Relaxed structures from a DFT study of C at the asymmetric 52.2° grain boundary (3 -4 0)/(2 -11 10) (Σ75) in CsCl-type NiAl

They can include metastable forms and reference structures, such as a clean host or a free molecule. Learned potentials proposed many of the starting structures, and made any amorphous part.

A form of the boundary (Al155C4Ni155), relaxed in r2SCAN:
314
Lattice="8.5913 0 0.0071 -2.8638 14.3188 0.0023 0.8935 -6.1667 30.3126" pbc="T T T"
Al 0 0 0
Al 2.861 0.006 0.004
Ni -1.427 12.321 0.129
Ni 1.435 12.304 0.113
Ni 4.306 12.289 0.134
Al -0.008 10.302 0.401
Al 2.889 10.294 0.426
Al 5.734 10.296 0.419
Ni -1.424 8.271 0.808
Ni 1.423 8.285 0.806
Ni 4.303 8.272 0.829
Al -0.004 6.286 1.173
Al 2.841 6.296 1.178
Al 5.732 6.291 1.2
Ni 1.425 4.29 1.625
Ni 4.253 4.315 1.55
Ni 7.177 4.298 1.583
Al -0.014 2.291 1.875
Al 2.878 2.304 1.893
Al 5.724 2.307 1.892
Ni 1.446 0.31 2.084
Ni 4.312 0.289 2.055
Ni 7.156 0.29 2.074
Al 2.873 12.584 2.14
Al 0.001 12.603 2.163
Al 5.761 12.6 2.168
Ni -1.406 10.568 2.388
Ni 1.404 10.589 2.351
Ni 4.336 10.555 2.408
Al 0.001 8.587 2.783
Al 2.825 8.594 2.779
Al 5.77 8.574 2.789
Ni 1.385 6.61 3.168
Ni 4.25 6.611 3.161
Ni 7.199 6.566 3.208
Al 5.658 4.603 3.48
Al 0.022 4.566 3.609
Al 2.801 4.583 3.626
Ni 1.415 2.536 3.895
Ni 4.336 2.641 4.018
Ni 7.157 2.612 3.977
Al -0.017 0.59 4.116
Al 2.924 0.619 4.129
Al 5.744 0.62 4.128
Ni 1.449 12.899 4.143
Ni 4.306 12.863 4.122
Ni -1.357 12.943 4.228
Al 2.835 10.846 4.292
Al 0.022 10.887 4.378
Al 5.824 10.901 4.37
Ni 4.317 8.922 4.683
Ni 1.337 8.826 4.831
Ni -1.337 8.855 4.804
Al 2.824 6.946 5.1
Al 5.69 6.943 5.13
Al -0.024 6.768 5.272
Ni 6.964 4.871 5.364
Ni 4.249 4.935 5.517
Al 2.918 2.774 5.976
Al 5.799 -1.212 6.098
Al 8.569 -1.234 6.145
Ni 1.387 0.886 6.107
Al 5.801 2.883 6.149
Al 0.045 3.002 6.059
Ni 7.215 0.843 6.237
Ni 1.525 11.065 6.224
Ni 4.241 11.085 6.155
Al 2.994 -1.107 6.262
Ni 4.454 0.885 6.317
Ni -1.274 11.23 6.363
Al 5.802 9.288 6.597
Al 2.865 9.098 6.747
Al 2.03 5.097 6.865
Ni -0.282 5.213 7.281
Ni 3.682 6.813 7.328
Ni 1.19 7.379 7.265
Ni -1.334 7.515 7.29
Al 5.719 5.399 7.357
Al 0.04 9.564 7.47
C 5.448 7.58 7.9
Ni 1.785 3.034 8.191
Ni 5.566 10.939 8.186
Al 3.076 11.375 8.165
Ni 7.376 -0.99 8.288
Ni 2.713 0.369 8.335
Al 0.273 0.976 8.32
Ni 0.676 11.933 8.294
Al 1.316 -1.616 8.365
Al 5.022 -0.325 8.441
C 4.387 8.29 8.496
Ni 6.506 1.637 8.636
Al 4.191 2.309 8.585
Al -0.539 3.54 8.925
Al 3.402 4.794 9.14
Ni 1.109 5.569 9.226
Ni 5.732 4.136 9.292
Al -1.28 6.151 9.368
Al 2.455 7.603 9.399
Ni 4.868 6.628 9.545
Ni 0.061 8.189 9.544
Al 6.307 8.951 9.586
Ni 3.88 9.684 9.736
Al 1.361 10.26 9.917
Ni -1.042 10.973 10.025
Ni 5.568 -1.975 10.27
Al 3.198 -1.259 10.331
Al 5.132 11.773 10.257
Ni 0.817 -0.515 10.397
Al 7.027 0.037 10.495
Al 2.305 1.405 10.514
Ni 4.636 0.723 10.574
Ni -0.034 1.98 10.736
Al 6.198 2.569 10.954
Ni 3.843 3.268 11.026
Al 1.453 3.951 10.963
Ni -0.914 4.558 11.182
Ni 2.9 5.955 11.256
Al 5.295 5.247 11.377
Al 0.522 6.618 11.393
Ni 6.724 7.32 11.44
Al 4.328 7.966 11.617
Ni 1.946 8.626 11.606
Al -0.467 9.312 11.752
Ni 5.735 9.987 11.849
Al 3.304 10.67 12.01
Ni 0.877 11.374 12.085
Al 1.357 -2.26 12.195
Ni 7.542 -1.583 12.386
Al 5.167 -0.943 12.435
Ni 2.787 -0.243 12.469
Al 0.418 0.388 12.614
Ni 6.638 1.013 12.783
Al 4.268 1.682 12.825
Ni 1.909 2.361 12.788
Al -0.48 2.997 12.985
Ni 5.727 3.655 13.157
Al 3.332 4.363 13.156
Ni 0.951 5.003 13.181
Al 7.167 5.698 13.329
Ni 4.772 6.358 13.479
Al 2.393 7.027 13.477
Ni 0.002 7.709 13.549
Al 6.203 8.37 13.676
Ni 3.812 9.04 13.807
Al 1.425 9.713 13.855
Ni -0.976 10.399 13.945
Al 5.223 11.049 14.104
Ni 5.688 -2.599 14.237
Al 3.298 -1.912 14.298
Ni 0.907 -1.256 14.422
Al 7.118 -0.6 14.577
Ni 4.743 0.076 14.646
Al 2.353 0.749 14.686
Ni -0.034 1.403 14.812
Al 6.178 2.069 14.957
Ni 3.805 2.751 14.985
Al 1.416 3.403 15.018
Ni -0.973 4.081 15.157
Al 5.23 4.759 15.296
Ni 2.841 5.411 15.329
Al 0.468 6.093 15.357
Ni 6.681 6.759 15.502
Al 4.293 7.413 15.628
Ni 1.904 8.086 15.668
Al -0.472 8.762 15.737
Ni 5.739 9.418 15.891
Al 3.348 10.074 16.016
Ni 0.958 10.761 16.076
Al 1.424 -2.887 16.21
Ni 7.622 -2.237 16.369
Al 5.222 -1.551 16.459
Ni 2.834 -0.878 16.507
Al 0.443 -0.208 16.638
Ni 6.644 0.453 16.765
Al 4.253 1.135 16.837
Ni 1.874 1.804 16.835
Al -0.521 2.464 16.985
Ni 5.695 3.159 17.133
Al 3.314 3.799 17.157
Ni 0.919 4.507 17.157
Al 7.126 5.165 17.329
Ni 4.737 5.801 17.526
Al 2.378 6.48 17.489
Ni 0.008 7.149 17.531
Al 6.228 7.774 17.7
Ni 3.859 8.405 17.845
Al 1.479 9.105 17.879
Ni -0.896 9.745 17.928
Al 5.289 10.422 18.119
Ni 5.769 -3.212 18.229
Al 3.343 -2.508 18.304
Ni 0.911 -1.825 18.465
Al 7.113 -1.15 18.562
Ni 4.7 -0.464 18.708
Al 2.318 0.196 18.697
Ni -0.078 0.842 18.874
Al 6.125 1.544 18.921
Al 1.351 2.915 18.937
Ni 3.746 2.207 19.058
Ni 7.561 3.604 19.131
Ni 2.803 4.894 19.288
Al 5.193 4.211 19.351
Al 0.449 5.593 19.36
Ni 6.68 6.182 19.578
Ni 2.01 7.439 19.74
Al 4.342 6.757 19.8
Al -0.381 8.125 19.819
Ni 5.829 8.677 19.917
Al 3.448 9.421 19.983
Ni 1.078 10.137 20.044
Al 1.515 -3.611 20.057
Ni 7.688 -2.811 20.289
Al 5.285 -2.098 20.397
Ni 2.766 -1.522 20.577
Al 0.34 -0.789 20.728
Ni 6.585 -0.027 20.769
Ni 1.778 1.534 20.769
Al 4.191 0.559 20.915
Al 7.926 2.011 20.946
Ni 0.914 4.026 21.022
Ni 5.537 2.593 21.088
Al 3.244 3.368 21.174
Al 7.185 4.622 21.389
Al 2.455 5.853 21.729
Ni 0.14 6.525 21.678
C 2.259 -0.128 21.818
Al 1.624 8.487 21.873
Al 5.33 9.778 21.949
Ni 5.97 -3.771 22.02
Al 6.373 7.186 21.994
Ni 3.933 7.793 21.979
Ni -0.73 9.152 22.026
Al 3.57 -3.213 22.149
Ni 1.08 -2.777 22.128
Ni 4.861 5.128 22.123
C 1.198 0.582 22.414
Al 6.606 -1.402 22.844
Ni 7.98 0.647 23.024
Ni 5.456 0.783 23.048
Ni 2.964 1.349 22.986
Al 0.927 2.763 22.957
Ni 6.929 2.948 23.033
Al 4.616 3.065 23.449
Al 3.781 -0.936 23.567
Al 0.845 -1.126 23.717
Ni 7.92 -3.068 23.951
Ni 2.192 7.277 23.997
Ni 5.121 -2.903 24.09
Ni -0.569 7.319 24.077
Al 3.653 9.269 24.052
Ni 2.405 -2.923 24.158
Al 0.845 5.279 24.165
Ni 5.259 7.276 24.207
Al -1.923 9.396 24.169
Al 0.847 9.374 24.216
Al 6.602 5.16 24.255
Al 3.728 5.388 24.338
Ni 2.397 3.227 24.797
Al 6.67 1.394 25.042
Ni -0.318 3.291 24.95
Al 0.956 1.219 25.183
Al 3.822 1.216 25.213
Ni 5.309 -0.664 25.483
Ni 7.983 -0.693 25.51
Ni 2.33 -0.76 25.631
Al 0.823 -2.739 25.944
Al 6.624 -2.725 25.936
Al 3.811 -2.684 26.022
Ni 8.003 -4.781 26.086
Ni 2.34 -4.701 26.192
Ni 5.197 -4.737 26.171
Al 0.902 7.542 26.186
Al 3.723 7.543 26.185
Al 6.663 7.572 26.198
Ni 2.31 5.521 26.296
Ni -0.511 5.55 26.337
Ni 5.231 5.626 26.418
Al 3.845 3.579 26.688
Al 6.624 3.596 26.705
Al 0.988 3.559 26.834
Ni -0.553 1.596 27.106
Ni 5.261 1.552 27.146
Ni 2.396 1.551 27.152
Al 0.876 -0.412 27.524
Al 3.821 -0.432 27.535
Al 6.645 -0.425 27.531
Ni 2.31 -2.393 27.906
Ni 8.052 -2.406 27.925
Ni 5.242 -2.427 27.962
Al 0.886 -4.438 28.146
Al 3.773 -4.422 28.174
Al 6.646 -4.441 28.151
Ni -0.51 7.872 28.239
Ni 5.2 7.852 28.23
Ni 2.334 7.873 28.259
Al 0.922 5.855 28.422
Al 3.768 5.858 28.421
Al 6.66 5.871 28.439
Ni -0.531 3.864 28.731
Ni 5.222 3.872 28.689
Ni 2.393 3.847 28.764
Al 0.914 1.871 29.114
Al 3.806 1.866 29.136
Al 6.65 1.876 29.141
Ni 2.343 -0.11 29.484
Ni 5.223 -0.123 29.508
Ni 8.07 -0.109 29.505
Al 0.912 -2.134 29.895
Al 3.757 -2.132 29.888
Al 6.654 -2.14 29.913
Ni 8.073 -4.159 30.185
Ni 2.34 -4.127 30.18
Ni 5.211 -4.142 30.201
Al 6.649 -6.163 30.307

A form of the boundary (Al155C4Ni155), relaxed in r2SCAN:
314
Lattice="8.5913 0 0.0024 -2.8638 14.3188 -0.0133 0.9135 -6.4011 30.3933" pbc="T T T"
Al 0 0 0
Al 5.731 0 0.02
Ni -1.422 12.321 0.189
Ni 1.438 12.319 0.186
Ni 4.297 12.309 0.196
Al 0.012 10.307 0.524
Al 2.865 10.301 0.512
Al 5.738 10.306 0.506
Ni -1.424 8.304 0.863
Ni 1.423 8.287 0.868
Ni 4.299 8.306 0.863
Al -0.019 6.296 1.134
Al 2.863 6.305 1.139
Al 5.728 6.311 1.143
Ni 1.433 4.295 1.447
Ni 4.303 4.293 1.433
Ni 7.122 4.283 1.422
Al -0.004 2.291 1.78
Al 2.865 2.295 1.793
Al 5.719 2.285 1.791
Ni 1.443 0.298 2.045
Ni 4.281 0.277 2.032
Ni 7.181 0.296 2.051
Al 0.014 12.598 2.214
Al 2.868 12.597 2.199
Al 5.752 12.602 2.201
Ni -1.414 10.587 2.479
Ni 1.432 10.583 2.489
Ni 4.315 10.579 2.467
Al -0.017 8.589 2.885
Al 2.848 8.585 2.859
Al 5.75 8.592 2.873
Ni 1.384 6.605 3.144
Ni 4.303 6.622 3.161
Ni 7.15 6.598 3.189
Al -0.062 4.567 3.369
Al 2.888 4.596 3.401
Al 5.692 4.59 3.422
Ni 1.42 2.6 3.81
Ni 7.149 2.565 3.826
Ni 4.298 2.596 3.855
Al 5.727 0.591 4.032
Al 0.018 0.62 4.105
Al 2.874 0.592 4.093
Ni -1.391 12.891 4.199
Ni 1.465 12.888 4.226
Ni 4.32 12.887 4.154
Al 2.912 10.852 4.41
Al 5.772 10.865 4.43
Al 0.015 10.88 4.471
Ni 1.361 8.863 4.93
Ni 4.304 8.877 4.875
Ni -1.378 8.888 5.01
Al 2.795 6.912 5.127
Ni 1.38 4.878 5.182
Al 5.748 6.902 5.197
Ni 7.086 4.786 5.322
Al -0.064 6.826 5.263
Ni 4.263 4.924 5.444
Al 5.732 2.81 5.833
Al 2.846 2.938 5.855
Al 0.077 2.998 6.015
Al 5.836 -1.118 6.141
Al 8.639 -1.144 6.136
Ni 1.473 0.942 6.143
Al 2.905 -1.203 6.296
Ni 4.076 0.91 6.326
Ni 1.575 11.109 6.278
Ni 4.368 11.199 6.304
Ni 7.432 0.939 6.38
Ni -1.433 11.152 6.37
Al 2.871 9.101 6.909
Al 5.649 9.235 6.921
Ni 4.189 7.05 7.118
C 5.729 1.114 7.173
Al 2.401 5.249 7.194
Ni -0.114 5.164 7.27
Al 5.797 5.184 7.34
Ni -1.408 7.378 7.318
Ni 1.219 7.356 7.28
Al -0.018 9.474 7.376
Al 3.025 11.354 8.201
Ni 7.392 -1.095 8.285
Ni 1.924 2.957 8.253
Ni 0.563 11.814 8.321
Ni 2.686 0.189 8.43
Al 0.39 0.872 8.382
Al -1.695 12.409 8.366
Al 4.973 -0.454 8.536
C 4.519 8.343 8.539
Al 4.268 2.174 8.642
Ni 6.655 1.497 8.785
Al -0.431 3.47 8.934
Al 3.541 4.661 9.348
Ni 1.207 5.462 9.295
Al -1.201 6.02 9.339
Al 2.585 7.476 9.333
Ni 5.813 4.013 9.357
Ni 5.054 6.606 9.352
Ni 0.073 8.085 9.514
Al 6.272 8.782 9.612
Ni 3.715 9.62 9.787
Al 1.327 10.15 9.915
Ni -1.055 10.824 10.098
Al 5.132 11.557 10.162
Ni 5.609 -2.108 10.328
Al 3.186 -1.41 10.377
Ni 0.806 -0.711 10.381
Al 7.054 -0.134 10.565
Al 2.326 1.245 10.579
Ni 4.666 0.558 10.668
Ni -0.04 1.838 10.73
Al 6.223 2.446 11.024
Al 1.482 3.809 11.012
Ni 3.883 3.105 11.11
Ni -0.882 4.461 11.209
Ni 2.895 5.86 11.329
Al 5.311 5.173 11.358
Al 0.53 6.505 11.41
Ni 6.738 7.178 11.448
Al 4.337 7.843 11.587
Ni 1.939 8.487 11.61
Al -0.466 9.172 11.776
Ni 5.727 9.861 11.834
Al 3.3 10.537 12.045
Ni 0.872 11.235 12.131
Al 1.351 -2.407 12.227
Ni 7.569 -1.742 12.38
Al 5.175 -1.091 12.483
Ni 2.786 -0.403 12.538
Al 0.426 0.243 12.622
Ni 6.643 0.871 12.816
Ni 1.905 2.214 12.817
Al 4.271 1.534 12.889
Al -0.471 2.865 13.011
Ni 5.732 3.543 13.183
Al 3.337 4.226 13.187
Ni 0.953 4.873 13.214
Al 7.166 5.574 13.356
Ni 4.755 6.23 13.465
Al 2.391 6.907 13.504
Ni 0.013 7.583 13.569
Al 6.207 8.239 13.685
Ni 3.827 8.902 13.809
Al 1.428 9.577 13.878
Ni -0.974 10.26 13.984
Al 5.227 10.909 14.123
Ni 5.687 -2.735 14.256
Al 3.299 -2.051 14.346
Ni 0.908 -1.392 14.446
Al 7.126 -0.745 14.593
Ni 4.752 -0.064 14.685
Al 2.353 0.613 14.733
Ni -0.029 1.258 14.834
Al 6.188 1.935 14.981
Ni 3.821 2.621 15.033
Al 1.418 3.254 15.049
Ni -0.971 3.946 15.18
Al 5.223 4.664 15.334
Ni 2.82 5.296 15.35
Al 0.453 5.983 15.402
Ni 6.67 6.66 15.548
Al 4.288 7.305 15.65
Ni 1.889 7.981 15.697
Al -0.485 8.663 15.789
Ni 5.733 9.31 15.937
Al 3.342 9.968 16.036
Ni 0.954 10.653 16.126
Al 1.414 -2.991 16.26
Ni 7.615 -2.342 16.398
Al 5.213 -1.66 16.504
Ni 2.814 -0.984 16.573
Al 0.434 -0.322 16.697
Ni 6.628 0.335 16.813
Al 4.25 1.011 16.879
Ni 1.886 1.688 16.917
Al -0.525 2.344 17.027
Ni 5.688 3.045 17.168
Al 3.304 3.691 17.196
Ni 0.909 4.374 17.2
Al 7.112 5.052 17.372
Al 2.37 6.383 17.493
Ni 4.736 5.704 17.565
Ni -0.002 7.046 17.566
Al 6.215 7.674 17.76
Ni 3.855 8.321 17.845
Al 1.466 9.008 17.899
Ni -0.928 9.66 18.003
Al 5.29 10.324 18.155
Ni 5.769 -3.318 18.251
Al 3.341 -2.619 18.337
Ni 0.914 -1.943 18.549
Al 7.107 -1.254 18.606
Ni 4.702 -0.569 18.772
Al 2.304 0.074 18.796
Ni -0.097 0.74 18.934
Al 6.111 1.412 18.973
Al 1.33 2.744 19.024
Ni 3.746 2.058 19.053
Ni 7.523 3.456 19.173
Ni 2.758 4.813 19.272
Al 5.159 4.108 19.37
Al 0.418 5.471 19.359
Ni 6.681 6.079 19.653
Ni 1.975 7.36 19.715
Al 4.315 6.672 19.804
Al -0.413 8.052 19.818
Ni 5.835 8.629 20.001
Al 3.455 9.328 20.005
Ni 1.032 10.026 20.054
Al 1.509 -3.64 20.22
Ni 7.696 -2.907 20.284
Al 5.314 -2.232 20.468
Ni 2.926 -1.702 20.595
Al 0.369 -0.865 20.771
Ni 6.568 -0.167 20.869
Al 4.056 0.442 21.049
Ni 1.587 1.311 21.031
Al 7.842 1.897 21.044
Al 3.1 3.256 21.034
Ni 0.828 3.905 21.025
Ni 5.434 2.456 21.088
Al 7.072 4.448 21.448
Ni -0.014 6.42 21.597
Al 2.373 5.744 21.74
C 2.122 -0.425 21.843
Al 1.668 8.371 21.846
Al 8.336 -4.492 22.016
Al 6.251 7.045 22.001
Ni 3.955 7.728 21.952
Ni 6.078 -3.896 22.061
Ni 4.717 4.961 22.129
Ni -0.751 9.013 22.097
Al 3.616 -3.437 22.182
Al 6.659 -1.556 23.007
Al 0.844 2.733 23.042
Ni 8.049 0.539 23.065
Ni 5.422 0.562 23.102
Ni 6.755 2.754 23.113
Al 4.24 2.668 23.188
C 0.912 6.803 23.21
Ni 2.452 0.867 23.265
Al 0.992 -1.317 23.461
Al 3.77 -1.183 23.474
Ni 8.074 -3.234 24.012
Ni -0.791 6.979 24.002
Ni 2.273 -3.281 24.078
Ni 5.066 -3.191 24.104
Ni 2.565 7.008 24.056
Al 3.736 9.121 24.087
Ni 5.168 6.976 24.24
Al 0.805 9.036 24.242
Al -1.998 9.062 24.246
Al 6.564 4.919 24.367
Al 3.795 4.979 24.527
Al 0.909 5.108 24.55
Ni 2.378 2.993 24.939
Al 6.705 1.091 25.12
Ni -0.445 3.132 25.06
Al 0.893 1.015 25.186
Ni 5.261 3.04 25.201
Al 3.846 1.006 25.256
Ni 8.019 -0.97 25.373
Ni 2.337 -0.96 25.507
Ni 5.28 -0.946 25.453
Al 6.626 -2.963 25.912
Al 0.869 -2.948 25.953
Al 3.729 -2.934 25.973
Ni 2.321 -4.97 26.229
Ni 5.176 -4.97 26.156
Ni 8.032 -4.973 26.183
Al 3.767 7.325 26.289
Al 6.622 7.298 26.278
Al 0.914 7.326 26.351
Ni 2.343 5.322 26.527
Ni 5.221 5.317 26.572
Ni -0.508 5.353 26.556
Al 0.948 3.328 26.961
Al 3.753 3.321 26.981
Al 6.703 3.351 27.013
Ni -0.509 1.32 27.194
Ni 2.338 1.296 27.221
Ni 5.257 1.313 27.238
Al 0.891 -0.674 27.509
Al 3.793 -0.668 27.523
Al 6.658 -0.671 27.498
Ni 2.326 -2.662 27.916
Ni 5.209 -2.665 27.893
Ni 8.055 -2.67 27.903
Al 0.889 -4.684 28.181
Al 3.773 -4.68 28.184
Al 6.627 -4.681 28.168
Ni -0.54 7.622 28.331
Ni 5.198 7.619 28.337
Ni 2.36 7.641 28.35
Al 0.922 5.633 28.591
Al 3.776 5.622 28.59
Al 6.645 5.627 28.603
Ni 2.338 3.624 28.95
Ni 5.208 3.622 28.936
Ni -0.481 3.635 28.96
Al 0.913 1.607 29.24
Al 3.778 1.612 29.243
Al 6.66 1.622 29.249
Ni 2.342 -0.388 29.52
Ni 5.218 -0.369 29.514
Ni 8.065 -0.387 29.519
Al 0.903 -2.388 29.877
Al 3.776 -2.383 29.871
Al 6.629 -2.389 29.859
Ni 2.343 -4.391 30.186
Ni 5.203 -4.401 30.196
Ni 8.063 -4.403 30.193
Al 0.91 7.918 30.362
